Relaxed point defects in Zn3MoN4 (Pmn21)

Each is one defect in a periodic cell, named by the atoms that it adds and removes. Nearby atoms may have rearranged, and its site needn't be the most stable one. Unless it was free, the lattice is the bulk crystal's, which may come from another functional.

Zn in place of one N atom (Mo8N31Zn25, charge -1), loosely relaxed in r2SCAN+rVV10:
64
Lattice="6.4798 5.6043 -5.2821 6.4798 -5.6043 -5.2821 -6.4798 5.6043 -5.2821" pbc="T T T"
N 6.48 4.538 -14.095
Zn 4.868 3.737 -13.197
Zn 8.092 3.738 -13.194
Mo 3.291 6.553 -13.217
N 3.249 0.951 -11.357
N 9.713 0.95 -11.358
N 3.334 6.607 -11.339
N 6.481 0.829 -11.207
N 4.83 3.726 -11.209
N 8.135 3.72 -11.207
N 1.536 3.825 -11.197
N 1.575 9.344 -11.19
Zn 1.612 1.894 -10.685
Zn 3.255 4.719 -10.555
Zn 1.645 7.453 -10.57
Zn 4.838 1.809 -10.512
Zn 8.125 1.808 -10.512
Mo 6.482 4.089 -10.403
N 6.481 -0.937 -8.716
N -1.762 1.884 -8.669
N 1.763 1.884 -8.669
N 0.001 4.649 -8.717
N 3.213 -0.81 -8.556
N 9.747 -0.811 -8.558
N 6.481 4.563 -8.562
N -1.705 7.424 -8.556
N 1.704 7.424 -8.553
N 4.768 1.77 -8.499
N 8.193 1.771 -8.5
N 3.244 4.806 -8.541
Zn 0.001 0.948 -8.362
Zn 4.841 -1.821 -7.923
Zn 8.12 -1.822 -7.923
Zn 6.481 0.937 -7.901
Mo 3.19 0.951 -7.935
Zn -1.624 3.742 -7.941
Zn 1.626 3.742 -7.942
Zn 4.814 3.704 -7.911
Zn 8.148 3.704 -7.909
Zn 0 6.546 -7.948
Mo -3.23 6.56 -7.925
Mo 3.233 6.56 -7.925
Zn 0.002 0.643 -6.101
N 3.144 1.001 -6.056
N 6.48 -4.798 -5.93
N 4.947 -1.779 -5.914
N 6.481 0.839 -5.884
N 4.908 3.74 -5.909
N -1.546 3.87 -5.935
N 1.548 3.868 -5.936
Zn 4.869 -3.71 -5.403
Mo 6.481 4.603 -5.37
Zn 3.228 -0.888 -5.272
Mo 6.482 -0.922 -5.288
Zn 4.836 1.848 -5.29
Zn -3.27 4.691 -5.28
Mo 0.001 4.7 -5.296
Zn 3.273 4.691 -5.282
Zn -1.656 2.047 -5.196
Zn 1.661 2.048 -5.193
N 3.239 -0.798 -3.257
N -1.705 1.859 -3.221
N 1.705 1.857 -3.22
Zn 0 0.88 -2.734

Zn in place of one N atom (Mo8N31Zn25, charge -3), loosely relaxed in r2SCAN+rVV10:
64
Lattice="6.4798 5.6043 -5.2821 6.4798 -5.6043 -5.2821 -6.4798 5.6043 -5.2821" pbc="T T T"
N 6.514 4.619 -13.976
Zn 4.908 3.694 -13.191
Zn 8.13 3.721 -13.178
Mo 3.309 6.59 -13.184
N 3.254 0.943 -11.352
N 9.817 0.973 -11.429
N 1.553 3.789 -11.285
N 3.254 6.589 -11.335
N 6.462 0.901 -11.243
N 4.916 3.711 -11.183
N 8.025 3.702 -11.175
N 1.598 9.38 -11.208
Zn 1.64 1.897 -10.654
Zn 3.24 4.672 -10.665
Zn 8.131 1.739 -10.598
Zn 1.612 7.478 -10.581
Mo 0.094 10.267 -10.557
Zn 4.865 1.812 -10.534
Mo 6.467 4.546 -10.549
N -0.048 4.717 -8.846
N 6.48 4.61 -8.685
N 6.469 -0.911 -8.574
N 3.235 -0.836 -8.553
N 1.714 1.773 -8.628
N 8.231 1.81 -8.564
N -1.639 1.854 -8.562
N 3.284 4.832 -8.635
N -1.717 7.434 -8.577
N 1.712 7.447 -8.581
N 9.831 -0.766 -8.472
N 4.76 1.852 -8.525
Zn 8.135 -1.861 -8.16
Zn 1.602 3.755 -8.198
Zn 4.864 -1.864 -7.952
Zn 6.493 0.979 -7.956
Mo 3.28 6.578 -8.005
Zn 0.04 0.929 -7.939
Mo 3.237 0.927 -7.942
Zn 4.796 3.749 -7.898
Zn 8.127 3.713 -7.94
Zn -1.551 3.759 -7.919
Mo -3.215 6.497 -7.921
Zn 0.019 6.543 -7.937
N 3.213 0.849 -6.087
N -1.629 3.738 -5.956
N 6.512 -4.787 -5.917
N 4.943 -1.848 -5.937
N -0.075 0.648 -5.947
N 6.475 0.872 -5.94
Zn 1.689 3.687 -5.933
N 5.115 3.738 -5.915
Mo 6.48 -0.913 -5.405
Zn 4.921 -3.728 -5.294
Zn 3.249 -1.022 -5.292
Zn 4.798 1.849 -5.305
Zn -1.538 1.892 -5.318
Zn -3.208 4.672 -5.275
Zn 1.538 1.574 -5.185
Mo -0.197 4.767 -5.191
Zn 3.514 4.766 -5.211
N 3.257 -0.855 -3.28
N -1.644 1.846 -3.313
N 1.713 1.745 -3.194
Zn -0.023 0.902 -2.639

Zn in place of one N atom (Mo8N31Zn25, charge +2, atomic moments summing to 0.8 μB), loosely relaxed in r2SCAN+rVV10:
64
Lattice="6.4798 5.6043 -5.2821 6.4798 -5.6043 -5.2821 -6.4798 5.6043 -5.2821" pbc="T T T"
N 6.492 4.651 -14
Zn 8.115 3.731 -13.211
Zn 4.844 3.808 -13.206
N 9.72 0.947 -11.37
N 3.241 6.568 -11.357
N 6.521 0.788 -11.211
N 3.24 0.968 -11.214
N 8.044 3.778 -11.183
N 1.52 3.851 -11.204
N 4.962 3.851 -11.202
N 1.491 9.348 -11.191
Zn 1.452 1.959 -10.728
Zn 5.029 1.958 -10.726
Zn 8.112 1.84 -10.566
Zn 3.241 4.687 -10.558
Mo 6.509 4.683 -10.571
Zn 1.607 7.44 -10.567
Mo 3.239 0.957 -8.902
N 6.467 -0.953 -8.717
N 0.004 4.648 -8.733
N 6.476 4.648 -8.732
N 3.24 -0.86 -8.61
N 9.72 -0.789 -8.567
N -1.704 1.827 -8.555
N 8.184 1.826 -8.554
N 1.654 1.868 -8.63
N 4.825 1.868 -8.629
N 1.707 7.43 -8.556
N 3.24 4.789 -8.547
N -1.703 7.445 -8.415
Zn 4.844 -1.873 -7.929
Zn 8.117 -1.797 -7.925
Zn 0.009 0.947 -7.939
Zn 6.47 0.947 -7.938
Mo 9.721 0.958 -7.929
Zn -1.567 3.709 -7.91
Zn 1.642 3.739 -7.918
Zn 4.838 3.739 -7.918
Zn 8.048 3.708 -7.91
Zn 0.045 6.515 -7.932
Mo 3.241 6.549 -7.938
Mo -3.239 6.553 -7.851
Zn 3.24 0.861 -6.39
N 6.439 -4.817 -5.929
N 4.917 -1.826 -5.901
N 0.068 0.839 -5.912
N 6.415 0.84 -5.911
N -1.489 3.743 -5.909
N 1.551 3.753 -5.898
N 4.93 3.754 -5.898
Zn -3.239 4.483 -5.44
Zn 4.849 -3.765 -5.285
Mo 6.453 -0.921 -5.29
Zn -1.604 1.835 -5.285
Mo 0.021 4.651 -5.281
Zn 3.24 4.673 -5.3
Mo 6.461 4.651 -5.281
Zn 3.241 -1.241 -5.05
Zn 1.483 1.954 -5.093
Zn 4.998 1.954 -5.093
N -1.706 1.827 -3.275
N 3.24 -0.822 -3.125
N 1.705 1.84 -3.132
Zn -0.045 0.91 -2.65

Zn in place of one N atom (Mo8N31Zn25, charge +4, atomic moments summing to 0.7 μB), loosely relaxed in r2SCAN+rVV10:
64
Lattice="6.4798 5.6043 -5.2821 6.4798 -5.6043 -5.2821 -6.4798 5.6043 -5.2821" pbc="T T T"
N 6.44 4.644 -14.026
Zn 4.846 3.73 -13.166
Zn 8.073 3.739 -13.223
Mo 3.216 6.625 -13.113
N 3.263 0.901 -11.355
N 9.694 1.074 -11.318
N 3.209 6.598 -11.263
N 6.522 0.732 -11.176
N 4.914 3.745 -11.156
N 7.972 3.801 -11.208
N 1.499 9.393 -11.184
N 1.496 3.775 -11.13
Zn 1.594 1.793 -10.69
Zn 4.874 1.831 -10.603
Zn 3.241 4.679 -10.601
Mo 6.44 4.653 -10.582
Zn 8.064 1.926 -10.504
Zn 1.573 7.491 -10.531
N 6.47 -0.962 -8.803
N -0.116 4.716 -8.765
N 6.491 4.672 -8.731
N 3.231 -0.845 -8.556
N 1.673 1.76 -8.632
N 4.76 1.791 -8.595
Zn 1.514 3.692 -8.605
N -1.737 1.865 -8.511
N 8.171 1.856 -8.504
N -1.721 7.443 -8.519
N 1.689 7.419 -8.513
N 9.697 -0.77 -8.398
N 3.19 4.702 -8.396
Zn 4.834 -1.887 -7.962
Mo 3.225 0.917 -8.02
Zn 6.476 0.949 -7.959
Zn 4.94 3.708 -8.024
Zn 8.103 -1.855 -7.891
Zn -0.043 0.93 -7.944
Zn -1.673 3.777 -7.929
Zn 8.096 3.773 -7.917
Mo 3.197 6.546 -7.887
Zn -0.022 6.555 -7.926
Zn 2.827 3.33 -6.488
N 3.178 1.174 -6.131
N 4.886 -1.761 -5.962
N 6.453 0.854 -5.951
N 6.405 -4.812 -5.886
N -0.066 0.82 -5.927
N -1.464 3.805 -5.9
N 4.808 3.778 -5.919
Zn 3.189 -0.935 -5.306
Mo 6.408 -0.887 -5.349
Zn -3.256 4.633 -5.298
Mo 0.072 4.611 -5.326
Mo 6.444 4.644 -5.299
Zn 4.887 -3.624 -5.245
Zn 4.894 1.846 -5.222
Zn -1.639 1.877 -5.242
Zn 1.51 1.585 -5.108
Zn 3.559 5.093 -4.983
N 3.211 -0.774 -3.303
N -1.764 1.802 -3.24
N 1.65 1.855 -3.194
Zn -0.06 0.926 -2.615
Mo 3.232 0.95 -2.635

Zn in place of one N atom (Mo8N31Zn25, charge -2, atomic moments summing to 0.7 μB), loosely relaxed in r2SCAN+rVV10:
64
Lattice="6.4798 5.6043 -5.2821 6.4798 -5.6043 -5.2821 -6.4798 5.6043 -5.2821" pbc="T T T"
N 6.51 4.619 -13.982
Zn 4.9 3.699 -13.2
Zn 8.128 3.717 -13.184
Mo 3.289 6.575 -13.197
N 3.261 0.949 -11.357
N 9.792 0.91 -11.399
N 3.264 6.584 -11.351
N 1.553 3.781 -11.264
N 6.474 0.909 -11.238
N 4.945 3.748 -11.192
N 8.032 3.711 -11.173
N 1.603 9.374 -11.2
Zn 1.63 1.882 -10.66
Zn 3.246 4.672 -10.676
Zn 8.134 1.755 -10.582
Mo 6.491 4.585 -10.566
Zn 1.624 7.468 -10.577
Mo 0.092 10.257 -10.561
Zn 4.867 1.848 -10.543
N -0.061 4.718 -8.841
N 6.5 4.623 -8.708
N 3.299 4.83 -8.65
N 6.447 -0.917 -8.578
N -1.659 1.845 -8.556
N 1.702 1.772 -8.632
N 8.22 1.815 -8.556
N -1.712 7.433 -8.577
N 1.72 7.434 -8.572
N 3.23 -0.815 -8.541
N 9.799 -0.79 -8.493
N 4.75 1.855 -8.536
Zn 1.611 3.763 -8.274
Zn 8.107 -1.855 -8.111
Zn 6.479 0.974 -7.954
Mo 3.274 6.554 -7.983
Zn 4.848 -1.865 -7.93
Zn 0.026 0.927 -7.945
Mo 3.226 0.945 -7.935
Zn 8.133 3.718 -7.931
Zn -1.561 3.754 -7.921
Zn 4.828 3.751 -7.922
Mo -3.214 6.514 -7.921
Zn 0.017 6.544 -7.937
N 3.247 0.848 -6.077
Zn 1.636 3.728 -6
N 6.508 -4.804 -5.919
N 4.937 -1.873 -5.922
N -0.009 0.719 -5.936
N 6.492 0.857 -5.942
N -1.63 3.722 -5.948
N 5.117 3.721 -5.934
Mo 6.47 -0.923 -5.4
Zn 4.905 -3.757 -5.29
Zn 3.259 -1.022 -5.279
Zn 4.834 1.836 -5.305
Zn -1.545 1.873 -5.298
Zn -3.219 4.679 -5.261
Zn 1.629 1.583 -5.17
Zn 3.532 4.701 -5.206
Mo -0.259 4.793 -5.188
N 3.256 -0.838 -3.269
N -1.665 1.841 -3.289
N 1.71 1.769 -3.202
Zn -0.02 0.913 -2.639

Mo in place of one N atom (Mo9N31Zn24, charge +1), loosely relaxed in r2SCAN+rVV10:
64
Lattice="6.4798 5.6043 -5.2821 6.4798 -5.6043 -5.2821 -6.4798 5.6043 -5.2821" pbc="T T T"
N 6.439 4.612 -14.015
Zn 8.068 3.697 -13.24
Zn 4.833 3.757 -13.167
Mo 3.24 6.57 -13.18
N 9.718 0.969 -11.354
N 3.24 6.562 -11.321
N 8.093 3.884 -11.233
N 1.452 9.345 -11.193
N 6.598 0.772 -11.144
N 1.51 3.799 -11.148
N 4.969 3.799 -11.146
N 3.238 0.983 -11.002
Zn 1.398 1.914 -10.582
Zn 5.08 1.915 -10.581
Zn 8.154 1.973 -10.564
Mo 6.534 4.685 -10.592
Zn 3.239 4.66 -10.544
Zn 1.602 7.449 -10.542
Mo 3.24 0.865 -8.831
N 6.52 -0.993 -8.733
N -0.123 4.712 -8.731
N 6.602 4.713 -8.731
N 3.24 -0.979 -8.604
N 9.72 -0.796 -8.513
N -1.726 1.843 -8.545
N 1.615 1.824 -8.463
N 4.864 1.824 -8.465
N 8.205 1.843 -8.545
N 3.24 4.696 -8.486
N 1.714 7.382 -8.536
N -1.703 7.423 -8.357
Zn 1.437 3.835 -8.057
Zn 5.043 3.836 -8.057
Zn 4.891 -1.908 -7.959
Zn 8.126 -1.849 -7.886
Zn -0.048 0.902 -7.919
Zn 6.526 0.903 -7.919
Zn -1.653 3.734 -7.939
Zn 8.133 3.735 -7.939
Zn 0.024 6.541 -7.863
Mo 3.24 6.505 -7.91
Mo -3.24 6.579 -7.693
Mo 3.24 2.395 -6.917
N 4.866 -1.719 -5.952
Zn 3.24 -0.336 -5.981
N 6.358 -4.831 -5.862
N 0.012 0.827 -5.887
N 6.469 0.827 -5.887
N -1.452 3.741 -5.91
N 1.646 3.653 -5.938
N 4.832 3.655 -5.937
Zn -3.24 4.449 -5.4
Zn 4.804 -3.63 -5.283
Mo 6.425 -0.919 -5.31
Zn -1.602 1.844 -5.261
Mo 0.1 4.582 -5.305
Mo 6.38 4.582 -5.305
Zn 3.239 4.748 -5.218
Zn 1.661 1.691 -5.067
Zn 4.821 1.692 -5.065
N -1.714 1.777 -3.254
N 1.703 1.817 -3.076
N 3.24 -0.713 -2.992
Zn -0.024 0.937 -2.581

Mo in place of one N atom (Mo9N31Zn24, charge +3, atomic moments summing to 1.8 μB), loosely relaxed in r2SCAN+rVV10:
64
Lattice="6.4798 5.6043 -5.2821 6.4798 -5.6043 -5.2821 -6.4798 5.6043 -5.2821" pbc="T T T"
N 6.594 4.712 -13.915
Zn 8.09 3.455 -13.302
Zn 4.879 3.803 -13.24
N 9.733 0.944 -11.399
N 3.262 6.588 -11.359
N 6.575 0.805 -11.22
N 1.561 3.844 -11.174
N 5 3.891 -11.219
N 8.115 3.855 -11.225
N 1.504 9.343 -11.154
N 3.251 0.981 -11.042
Zn 1.398 1.973 -10.67
Zn 5.158 2.021 -10.726
Zn 8.168 1.882 -10.575
Mo -0.005 4.678 -10.557
Zn 3.272 4.703 -10.558
Zn 1.548 7.389 -10.631
Mo 6.526 4.707 -10.548
Mo -0.006 10.23 -10.518
Mo 3.382 1.046 -9.006
N 6.489 -0.942 -8.698
N 0.017 4.616 -8.71
N 6.517 4.68 -8.708
N -1.806 1.939 -8.606
N 4.899 1.927 -8.609
N 8.157 1.854 -8.554
N 1.705 7.283 -8.63
N 9.75 -0.764 -8.549
N 3.292 4.746 -8.538
N 3.277 -0.797 -8.439
N 1.736 1.846 -8.414
N -1.744 7.437 -8.441
Zn -0.217 1.083 -8.04
Zn -0.004 6.479 -7.961
Mo 3.281 6.504 -7.96
Zn 4.888 -1.885 -7.902
Zn 8.142 -1.786 -7.907
Zn 6.486 0.931 -7.904
Mo 9.688 0.985 -7.928
Zn 8.094 3.742 -7.905
Zn -1.591 3.781 -7.879
Zn 1.659 3.773 -7.863
Zn 4.906 3.777 -7.852
Mo -3.224 6.584 -7.748
Mo 1.977 0.199 -7.055
N 6.436 -4.842 -5.886
N 4.961 -1.828 -5.881
N 6.343 0.83 -5.894
N 0.146 0.878 -5.943
N -1.484 3.769 -5.884
N 4.953 3.706 -5.825
N 1.577 3.778 -5.845
Zn 4.626 1.748 -5.351
Zn 4.823 -3.729 -5.331
Zn -1.551 1.86 -5.292
Zn -3.233 4.408 -5.32
Mo 0.051 4.665 -5.261
Zn 3.274 4.7 -5.279
Zn 3.379 -0.9 -5.107
Zn 1.828 1.942 -5.119
N -1.678 1.82 -3.285
N 3.242 -0.745 -3.108
N 1.752 1.854 -3.099
Zn -0.001 0.945 -2.642

Mo in place of one N atom (Mo9N31Zn24, charge +5), loosely relaxed in r2SCAN+rVV10:
64
Lattice="6.4798 5.6043 -5.2821 6.4798 -5.6043 -5.2821 -6.4798 5.6043 -5.2821" pbc="T T T"
N 6.482 4.646 -13.981
Zn 8.004 3.5 -13.342
Zn 4.802 3.79 -13.242
N 9.73 0.96 -11.421
N 3.29 6.577 -11.373
N 8.167 3.944 -11.255
N 6.578 0.819 -11.218
N 1.571 3.845 -11.177
N 5.004 3.898 -11.233
N 1.5 9.338 -11.157
N 3.255 0.972 -11.021
Zn 1.408 1.969 -10.801
Zn 5.169 2.03 -10.732
Zn 8.175 1.876 -10.582
Mo 0.007 4.672 -10.553
Zn 3.266 4.709 -10.555
Mo 6.515 4.702 -10.554
Zn 1.598 7.387 -10.633
Mo 3.39 1.055 -9.011
N 6.445 -0.94 -8.69
N 0.022 4.611 -8.71
N 6.506 4.675 -8.74
N 9.715 -0.759 -8.568
N -1.784 1.915 -8.608
N 4.889 1.919 -8.609
N 8.159 1.87 -8.571
N 1.7 7.318 -8.627
N 3.26 4.74 -8.544
N -1.741 7.421 -8.453
N 3.202 -0.742 -8.303
N 1.75 1.758 -8.266
Zn -0.219 0.976 -8.098
Mo 3.265 6.511 -7.976
Zn 4.868 -1.911 -7.896
Zn 8.117 -1.758 -7.909
Zn 6.502 0.933 -7.905
Mo 9.689 0.987 -7.941
Zn -1.552 3.741 -7.871
Zn 8.078 3.729 -7.894
Zn 1.643 3.767 -7.854
Zn 4.872 3.784 -7.878
Zn 0.017 6.469 -7.95
Mo -3.217 6.567 -7.749
Mo 2.038 0.236 -6.963
N 0.239 0.877 -5.977
N 6.429 -4.832 -5.9
N 4.966 -1.83 -5.886
N 6.392 0.819 -5.903
N 4.925 3.724 -5.88
N -1.477 3.769 -5.879
N 1.567 3.787 -5.837
Zn -3.235 4.413 -5.412
Zn 4.821 -3.736 -5.333
Zn -1.547 1.861 -5.31
Mo 6.451 4.624 -5.28
Zn 3.262 4.721 -5.295
Zn 4.878 1.863 -5.215
Mo 0.04 4.683 -5.249
Zn 3.419 -1.029 -5.018
Zn 1.754 2.023 -5.035
N -1.685 1.819 -3.312
N 3.246 -0.762 -3.073
N 1.751 1.844 -3.061
Zn -0.027 0.951 -2.645

Mo in place of one N atom (Mo9N31Zn24, charge +7), loosely relaxed in r2SCAN+rVV10:
64
Lattice="6.4798 5.6043 -5.2821 6.4798 -5.6043 -5.2821 -6.4798 5.6043 -5.2821" pbc="T T T"
N 6.493 4.659 -13.989
Zn 8.097 3.667 -13.253
Zn 4.882 3.704 -13.192
Mo 3.24 6.662 -13.104
N 3.24 0.857 -11.343
N 9.719 1.073 -11.314
N 8.056 3.795 -11.255
N 3.24 6.657 -11.253
N 6.533 0.762 -11.149
N 1.514 3.735 -11.072
N 4.965 3.733 -11.072
N 1.468 9.389 -11.144
Zn 3.24 4.695 -10.991
Zn 1.603 1.767 -10.825
Zn 4.877 1.765 -10.82
Mo 6.57 4.714 -10.639
Zn 8.059 1.915 -10.508
Zn 1.587 7.472 -10.505
Mo -0.03 10.247 -10.534
Zn 1.513 3.665 -8.889
Zn 4.966 3.666 -8.891
N -0.126 4.708 -8.793
N 6.604 4.708 -8.792
N 6.464 -0.945 -8.706
N 3.239 -0.903 -8.591
N -1.702 1.862 -8.509
N 8.181 1.862 -8.507
N -1.695 7.411 -8.494
N 1.741 7.352 -8.504
N 9.719 -0.78 -8.276
N 1.82 1.827 -8.291
N 4.66 1.828 -8.293
N 3.24 4.563 -8.328
Zn 4.861 -1.937 -7.97
Zn 8.076 -1.899 -7.91
Mo 3.24 0.767 -7.885
Zn -0.03 0.954 -7.927
Zn 6.509 0.954 -7.927
Zn -1.614 3.753 -7.872
Zn 8.093 3.754 -7.871
Mo -3.24 6.507 -7.922
Zn 0.026 6.505 -7.904
Mo 3.24 6.514 -7.858
Mo 3.24 3.351 -6.812
N 4.902 -1.807 -5.972
N 6.427 -4.841 -5.868
N 0.037 0.864 -5.924
N 6.443 0.866 -5.924
N -1.468 3.784 -5.861
N 1.767 3.758 -5.806
N 4.712 3.76 -5.804
Mo 6.388 -0.888 -5.357
Zn -3.24 4.586 -5.314
Mo 0.031 4.641 -5.252
Zn 4.9 -3.688 -5.227
Zn 3.239 -1.242 -5.155
Zn 1.599 1.747 -5.169
Zn 4.882 1.749 -5.169
Zn -1.588 1.867 -5.224
Zn 3.239 5.089 -4.878
N 3.24 -0.829 -3.262
N -1.742 1.749 -3.223
N 1.695 1.807 -3.211
Zn -0.027 0.901 -2.623

Mo in place of one N atom (Mo9N31Zn24, charge -1, atomic moments summing to 1.7 μB), loosely relaxed in r2SCAN+rVV10:
64
Lattice="6.4798 5.6043 -5.2821 6.4798 -5.6043 -5.2821 -6.4798 5.6043 -5.2821" pbc="T T T"
N 6.464 4.458 -13.999
Zn 4.787 3.718 -13.175
Zn 8.133 3.707 -13.172
N 9.695 0.874 -11.356
N 3.239 6.554 -11.443
N 3.268 0.993 -11.282
N 6.467 0.798 -11.222
N 8.085 3.689 -11.155
N 5.043 3.915 -11.235
N 1.533 9.349 -11.216
N 1.576 3.796 -11.148
Zn 8.065 1.795 -10.592
Zn 4.929 1.986 -10.599
Zn 3.335 4.69 -10.61
Mo 6.687 4.794 -10.649
Zn 1.655 7.445 -10.577
Zn 1.646 1.891 -10.489
Mo -0.003 10.166 -10.54
N 6.48 -1.014 -8.77
N -0.012 4.699 -8.759
N 6.531 4.699 -8.749
N 3.229 -0.888 -8.601
N 9.689 -0.834 -8.626
N -1.793 1.841 -8.617
N 8.11 1.805 -8.578
N 4.779 1.871 -8.585
N 3.297 4.801 -8.591
N 1.752 7.414 -8.564
N 1.62 1.82 -8.457
N -1.729 7.438 -8.544
Zn -0.17 0.765 -8.08
Zn 1.644 3.806 -8.074
Mo 3.272 0.872 -8.008
Zn 6.414 0.898 -7.979
Mo 9.641 0.925 -8.025
Zn 4.919 3.737 -7.995
Zn 8.092 3.714 -7.965
Zn -1.641 3.787 -8.042
Zn 0.004 6.582 -7.952
Zn 4.835 -1.843 -7.919
Zn 8.113 -1.823 -7.882
Mo 3.289 6.536 -7.934
Mo -3.258 6.574 -7.872
Mo 1.352 1.5 -6.249
N 3.299 0.893 -6.071
N 1.495 3.732 -6.062
Zn -1.437 1.784 -6.02
N -1.584 3.826 -6.037
N 4.955 -1.834 -5.906
N 6.498 0.816 -5.948
N 4.944 3.74 -5.947
N 6.485 -4.816 -5.669
Mo -0.014 4.616 -5.389
Zn 3.2 4.558 -5.355
Zn 4.805 -3.74 -5.35
Mo 6.492 -0.93 -5.321
Zn 4.854 1.837 -5.275
Zn -3.243 4.664 -5.332
Zn 3.25 -0.931 -5.245
Zn 0.043 1.951 -4.208
N 3.201 -0.784 -3.235
N -1.606 1.796 -3.079
N 1.655 1.834 -3.037
Zn 0.036 0.639 -2.286

Mo in place of one N atom (Mo9N31Zn24, charge -3), loosely relaxed in r2SCAN+rVV10:
64
Lattice="6.4798 5.6043 -5.2821 6.4798 -5.6043 -5.2821 -6.4798 5.6043 -5.2821" pbc="T T T"
N 6.479 4.621 -14.017
Zn 4.852 3.703 -13.277
Zn 8.17 3.737 -13.241
N 3.293 0.979 -11.411
N 9.764 1.005 -11.363
N 4.955 3.775 -11.304
N 3.273 6.617 -11.348
N 6.458 0.938 -11.196
N 1.691 3.87 -11.185
N 1.513 9.314 -11.232
N 8.123 3.801 -11.147
Zn 1.623 1.884 -10.73
Zn 8.126 1.91 -10.575
Mo 0.133 4.664 -10.556
Zn 3.368 4.722 -10.558
Mo 6.461 4.656 -10.556
Zn 1.577 7.438 -10.565
Zn 4.824 1.926 -10.492
N 3.246 -1 -8.796
N 1.526 1.927 -8.794
N 6.479 -0.907 -8.708
N 6.455 4.623 -8.688
N 0.058 4.69 -8.699
N 9.741 -0.772 -8.574
N -1.71 1.831 -8.567
N -1.743 7.404 -8.592
N 4.727 1.821 -8.501
N 8.173 1.809 -8.546
N 3.279 4.812 -8.54
N 1.694 7.401 -8.547
Mo 3.035 0.833 -8.181
Zn 8.091 3.73 -7.968
Zn 4.809 -1.816 -7.93
Zn 8.11 -1.735 -7.881
Zn 0.037 0.962 -7.947
Zn 6.397 0.991 -7.897
Mo 9.723 0.971 -7.927
Zn -1.503 3.711 -7.906
Zn 1.672 3.678 -7.937
Zn 4.847 3.674 -7.891
Zn -0.035 6.575 -7.941
Mo 3.252 6.563 -7.939
Mo 2.145 0.301 -6.158
N 1.551 4.064 -5.954
N 5.223 -1.997 -5.943
N 6.434 0.795 -5.892
N 0.081 0.923 -5.862
N 4.924 3.683 -5.876
N -1.462 3.815 -5.942
Zn 4.396 1.606 -5.527
Zn -3.236 4.648 -5.446
Zn 4.967 -3.841 -5.28
Zn -1.539 1.919 -5.292
Mo 6.468 4.575 -5.312
Zn 3.331 4.741 -5.314
Mo -0.012 4.79 -5.281
Zn 3.74 -1.09 -5.058
Zn 1.79 2.377 -5.012
N -1.711 1.84 -3.285
N 3.293 -0.893 -3.115
N 1.646 1.932 -3.082
Zn -0.024 0.919 -2.696
Mo 3.232 0.943 -2.687
N 0.027 0.711 -0.679

Mo in place of one N atom (Mo9N31Zn24, charge +2, atomic moments summing to 0.9 μB), loosely relaxed in r2SCAN+rVV10:
64
Lattice="6.4798 5.6043 -5.2821 6.4798 -5.6043 -5.2821 -6.4798 5.6043 -5.2821" pbc="T T T"
N 6.593 4.713 -13.921
Zn 8.107 3.47 -13.295
Zn 4.883 3.795 -13.24
N 9.736 0.95 -11.389
N 3.253 6.591 -11.352
N 6.571 0.812 -11.226
N 1.572 3.838 -11.171
N 8.076 3.82 -11.215
N 4.984 3.884 -11.222
N 1.51 9.341 -11.154
N 3.254 0.963 -11.067
Zn 1.431 1.955 -10.699
Zn 5.14 2.017 -10.736
Zn 8.161 1.882 -10.569
Mo 0.004 4.671 -10.555
Zn 3.278 4.701 -10.556
Zn 1.534 7.392 -10.629
Mo 6.522 4.7 -10.546
Mo -0.008 10.222 -10.521
Mo 3.377 1.055 -9.005
N 6.497 -0.939 -8.693
N 0.017 4.621 -8.705
N 6.509 4.672 -8.686
N -1.792 1.931 -8.593
N 4.912 1.937 -8.633
N 1.705 7.293 -8.625
N 9.752 -0.763 -8.546
N 8.164 1.847 -8.547
N 3.29 4.758 -8.533
N -1.743 7.438 -8.451
N 3.296 -0.786 -8.402
N 1.767 1.862 -8.335
Zn -0.189 1.099 -8.021
Zn -0.012 6.491 -7.968
Mo 3.279 6.511 -7.952
Zn 4.895 -1.881 -7.9
Zn 8.145 -1.797 -7.91
Zn 6.478 0.936 -7.908
Mo 9.693 0.984 -7.922
Zn 8.098 3.75 -7.919
Zn -1.603 3.789 -7.883
Zn 1.657 3.786 -7.863
Zn 4.907 3.772 -7.855
Mo -3.222 6.581 -7.76
Mo 1.961 0.183 -7.035
N 6.448 -4.846 -5.887
N 4.993 -1.855 -5.876
N 6.335 0.823 -5.897
N 0.12 0.872 -5.92
N -1.49 3.769 -5.885
N 4.949 3.695 -5.822
N 1.57 3.819 -5.849
Zn 4.56 1.709 -5.402
Zn 4.839 -3.745 -5.317
Zn -1.557 1.862 -5.288
Zn -3.232 4.425 -5.303
Mo 0.041 4.676 -5.258
Zn 3.279 4.701 -5.275
Zn 3.399 -0.871 -5.153
Zn 1.825 1.963 -5.154
N -1.683 1.823 -3.279
N 3.242 -0.755 -3.137
N 1.742 1.855 -3.12
Zn 0.005 0.937 -2.66
